Relaxed structures: Pm-3m CoAl(100) on I4/mmm SrGa4(112)

5 cells of CoAl(100) on 1 of SrGa4(112), with [02-1] along [11-1]; the film is strained by −1.1% and −2.1% in the plane and +1.2% along its normal. The learned potential PET-MAD placed the film on the substrate, for up to three pairs of terminations. DFT then relaxed up to 6 Å on each side of the interface, with the rest of the substrate held and the rest of the film rigid, and the same atoms of each slab alone.

The interface (25 Al, 25 Co, 20 Ga and 5 Sr atoms), relaxed in r2SCAN+rVV10:
75
Lattice="6.1659 0 0 0 6.2299 0 0 0 40.32" pbc="T T F"
Ga 1.331 3.114 7.18
Sr 0.036 0 7.557
Ga 3.107 1.347 7.582
Ga 3.106 4.88 7.577
Ga 5.002 3.116 7.95
Ga 2.545 6.225 9.806
Ga 4.502 1.644 10.234
Ga 4.503 4.585 10.235
Sr 1.429 3.112 10.405
Ga 0.278 6.229 10.907
Ga 4.097 3.115 12.386
Sr 3.019 0 13.017
Ga 6.102 1.558 13.017
Ga 6.102 4.672 13.017
Ga 1.94 3.115 13.648
Ga 5.616 6.207 15.062
Ga 1.468 1.604 15.63
Sr 4.512 3.113 15.766
Ga 1.421 4.434 15.894
Ga 3.362 6.159 16.46
Sr 0.162 0.127 17.992
Ga 2.775 1.344 18.924
Ga 1.397 3.765 18.927
Ga 3.798 5.061 18.914
Ga 5.084 2.641 19.03
Co 4.495 0.71 20.449
Co 0.834 1.967 20.399
Co 3.234 3.22 20.447
Co 5.712 4.476 20.406
Co 2.031 5.691 20.405
Al 0.186 0.101 21.805
Al 5.121 2.592 21.84
Al 1.393 3.838 21.847
Al 2.652 1.33 21.85
Al 3.872 5.085 21.851
Co 4.503 0.72 23.304
Co 0.797 1.961 23.294
Co 3.26 3.212 23.294
Co 5.727 4.462 23.298
Co 2.022 5.704 23.299
Al 0.179 0.097 24.716
Al 2.648 1.343 24.715
Al 5.112 2.59 24.714
Al 1.411 3.833 24.716
Al 3.877 5.08 24.716
Co 4.495 0.72 26.154
Co 0.796 1.966 26.154
Co 3.262 3.212 26.154
Co 5.728 4.458 26.154
Co 2.029 5.704 26.154
Al 0.179 0.097 27.58
Al 2.646 1.343 27.58
Al 5.112 2.589 27.58
Al 1.412 3.835 27.58
Al 3.879 5.081 27.58
Co 4.496 0.72 28.994
Co 0.797 1.966 28.994
Co 3.263 3.212 28.994
Co 5.729 4.458 28.994
Co 2.03 5.704 28.994
Al 0.178 0.097 30.407
Al 2.644 1.343 30.407
Al 5.111 2.589 30.407
Al 1.411 3.835 30.407
Al 3.877 5.081 30.407
Co 4.494 0.72 31.873
Co 0.794 1.966 31.873
Co 3.261 3.212 31.873
Co 5.727 4.458 31.873
Co 2.027 5.704 31.873
Al 0.176 0.098 33.228
Al 2.642 1.344 33.228
Al 5.108 2.59 33.228
Al 1.409 3.836 33.228
Al 3.875 5.082 33.228

The slab of I4/mmm SrGa4(112) alone (20 Ga and 5 Sr atoms), relaxed in r2SCAN+rVV10:
25
Lattice="6.1659 0 0 0 6.2299 0 0 0 25.6" pbc="T T F"
Ga 1.331 3.114 6.966
Sr 0.036 0 7.342
Ga 3.107 1.347 7.367
Ga 3.106 4.88 7.363
Ga 5.002 3.116 7.736
Ga 2.545 6.225 9.592
Ga 4.502 1.644 10.02
Ga 4.503 4.585 10.021
Sr 1.429 3.112 10.191
Ga 0.278 6.229 10.692
Ga 4.097 3.115 12.171
Sr 3.019 0 12.803
Ga 6.102 1.558 12.803
Ga 6.102 4.672 12.803
Ga 1.94 3.115 13.434
Ga 5.734 0.002 14.935
Sr 4.605 3.116 15.412
Ga 1.503 1.632 15.619
Ga 1.502 4.601 15.617
Ga 3.483 0.001 16.038
Ga 0.997 3.119 17.916
Sr 5.984 0.004 18.266
Ga 2.91 1.367 18.26
Ga 2.91 4.87 18.262
Ga 4.71 3.118 18.655

The strained slab of Pm-3m CoAl(100) alone (25 Al and 25 Co atoms), relaxed in r2SCAN+rVV10:
50
Lattice="6.1659 0 0 0 6.2299 0 0 0 25.92" pbc="T T F"
Co 4.506 0.713 6.579
Co 0.807 1.96 6.579
Co 3.274 3.205 6.579
Co 5.74 4.45 6.579
Co 2.041 5.697 6.579
Al 0.19 0.09 7.886
Al 2.657 1.336 7.887
Al 5.123 2.582 7.887
Al 1.424 3.828 7.887
Al 3.89 5.074 7.887
Co 4.507 0.713 9.362
Co 0.807 1.959 9.362
Co 3.273 3.205 9.362
Co 5.74 4.451 9.361
Co 2.04 5.697 9.361
Al 0.191 0.09 10.764
Al 2.657 1.336 10.764
Al 5.123 2.582 10.765
Al 1.424 3.828 10.764
Al 3.89 5.074 10.764
Co 4.507 0.713 12.203
Co 0.807 1.959 12.203
Co 3.274 3.205 12.203
Co 5.74 4.451 12.203
Co 2.04 5.697 12.203
Al 0.191 0.09 13.629
Al 2.657 1.336 13.629
Al 5.123 2.582 13.629
Al 1.424 3.828 13.629
Al 3.89 5.074 13.629
Co 4.508 0.714 15.043
Co 0.808 1.959 15.043
Co 3.274 3.205 15.043
Co 5.741 4.451 15.043
Co 2.041 5.697 15.043
Al 0.189 0.09 16.456
Al 2.656 1.336 16.456
Al 5.122 2.582 16.456
Al 1.423 3.828 16.456
Al 3.889 5.074 16.456
Co 4.505 0.713 17.922
Co 0.806 1.959 17.922
Co 3.272 3.205 17.922
Co 5.738 4.451 17.922
Co 2.039 5.697 17.922
Al 0.187 0.092 19.277
Al 2.653 1.338 19.277
Al 5.12 2.584 19.277
Al 1.42 3.83 19.277
Al 3.887 5.076 19.277
